Relaxed structures: Fm-3m Cu(111) on P-3m1 La2O3(0001)

7 cells of Cu(111) on 3 of La2O3(0001), with [2-31] along [1-100]; the film is strained by +1.8% and +1.8% in the plane and −1.1% along its normal. The learned potential PET-MAD placed the film on the substrate, for up to three pairs of terminations. DFT then relaxed up to 6 Å on each side of the interface, with the rest of the substrate held and the rest of the film rigid, and the same atoms of each slab alone.

The interface (Cu42La18O27), relaxed in r2SCAN+rVV10:
87
Lattice="0 6.7967 0 -5.8861 -3.3984 0 0 0 43.2" pbc="T T F"
O -3.925 2.262 7.26
O -0.001 2.262 7.26
O -1.963 5.66 7.26
La -1.965 1.127 7.888
La -3.927 4.525 7.888
La -0.003 4.525 7.888
O -5.883 -3.392 9.423
O -3.922 0.007 9.423
O -1.959 3.405 9.423
La -1.965 -1.135 10.917
La -3.927 2.263 10.917
La -0.003 2.263 10.917
O -3.922 -2.265 11.59
O -5.884 1.134 11.59
O -1.96 1.134 11.59
O -1.962 -1.133 13.356
O -3.924 2.266 13.356
O 0 2.266 13.356
La -3.924 -2.266 14.014
La -1.962 1.133 14.014
La 0 4.531 14.014
O -3.924 0 15.505
O 0 0 15.505
O -1.962 3.398 15.505
La -1.962 -1.133 16.996
La -3.924 2.266 16.996
La 0 2.266 16.996
O -3.924 -2.266 17.654
O -1.962 1.133 17.654
O 0 4.531 17.654
O -1.961 -1.131 19.413
O -0.002 2.266 19.422
O -3.924 2.26 19.489
La -3.922 -2.244 20.098
La -1.94 1.119 20.099
La -0.025 4.519 20.098
O -3.907 -0.076 21.59
O -0.053 0.015 21.581
O -1.929 3.452 21.578
La -3.927 2.263 22.932
La -1.967 5.659 23.132
La -5.88 -1.138 23.163
O -5.829 1.151 23.677
O -2.013 1.171 23.67
O -3.931 4.458 23.698
Cu -5.133 1.226 25.718
Cu -2.453 1.685 25.714
Cu -4.199 3.777 25.729
Cu -3.381 -0.648 26.026
Cu -0.812 -0.209 26.031
Cu -1.711 4.141 26.027
Cu -0.007 2.231 26.124
Cu -3.923 2.228 27.715
Cu -5.551 -2.658 27.972
Cu -4.764 -0.139 27.973
Cu -2.229 0.309 27.956
Cu -1.455 2.683 27.975
Cu -3.107 4.657 27.96
Cu -0.547 5.115 27.958
Cu -3.624 0.8 29.947
Cu -5.29 2.691 29.946
Cu -4.47 -1.638 29.971
Cu -1.093 1.244 29.969
Cu -2.817 3.191 29.95
Cu -0.285 3.675 29.971
Cu -1.948 5.626 29.961
Cu -5.87 -1.166 31.99
Cu -3.347 -0.681 31.99
Cu -0.825 -0.195 31.99
Cu -5.029 1.261 31.99
Cu -2.506 1.747 31.99
Cu -4.188 3.688 31.99
Cu -1.666 4.174 31.99
Cu -5.581 -2.622 34
Cu -4.74 -0.194 34
Cu -2.217 0.291 34
Cu -3.899 2.233 34
Cu -1.377 2.719 34
Cu -3.058 4.66 34
Cu -0.536 5.146 34
Cu -4.461 -1.651 36.001
Cu -3.62 0.776 36.001
Cu -1.097 1.262 36.001
Cu -5.302 2.719 36.001
Cu -2.779 3.204 36.001
Cu -0.256 3.689 36.001
Cu -1.938 5.631 36.001

The strained slab of Fm-3m Cu(111) alone (Cu42), relaxed in r2SCAN+rVV10:
42
Lattice="0 6.7967 0 -5.8861 -3.3984 0 0 0 23.04" pbc="T T F"
Cu -5.884 -1.188 6.506
Cu -3.361 -0.703 6.506
Cu -0.839 -0.218 6.506
Cu -5.043 1.239 6.506
Cu -2.52 1.724 6.506
Cu -4.202 3.666 6.506
Cu -1.679 4.152 6.506
Cu -5.604 -2.644 8.505
Cu -4.763 -0.216 8.505
Cu -2.241 0.269 8.505
Cu -3.922 2.211 8.505
Cu -1.4 2.697 8.505
Cu -3.082 4.638 8.505
Cu -0.559 5.124 8.505
Cu -4.484 -1.671 10.513
Cu -3.643 0.756 10.513
Cu -1.12 1.242 10.513
Cu -5.325 2.698 10.513
Cu -2.802 3.184 10.513
Cu -0.28 3.669 10.513
Cu -1.961 5.611 10.513
Cu -3.365 -0.7 12.523
Cu -0.842 -0.214 12.523
Cu -5.047 1.242 12.523
Cu -2.524 1.728 12.523
Cu -0.001 2.213 12.523
Cu -4.206 3.67 12.523
Cu -1.683 4.155 12.523
Cu -5.598 -2.641 14.533
Cu -4.758 -0.213 14.533
Cu -2.235 0.272 14.533
Cu -3.917 2.214 14.533
Cu -1.394 2.7 14.533
Cu -3.076 4.641 14.533
Cu -0.553 5.127 14.533
Cu -4.478 -1.67 16.534
Cu -3.637 0.758 16.534
Cu -1.115 1.243 16.534
Cu -5.319 2.7 16.534
Cu -2.796 3.185 16.534
Cu -0.274 3.67 16.534
Cu -1.956 5.612 16.534
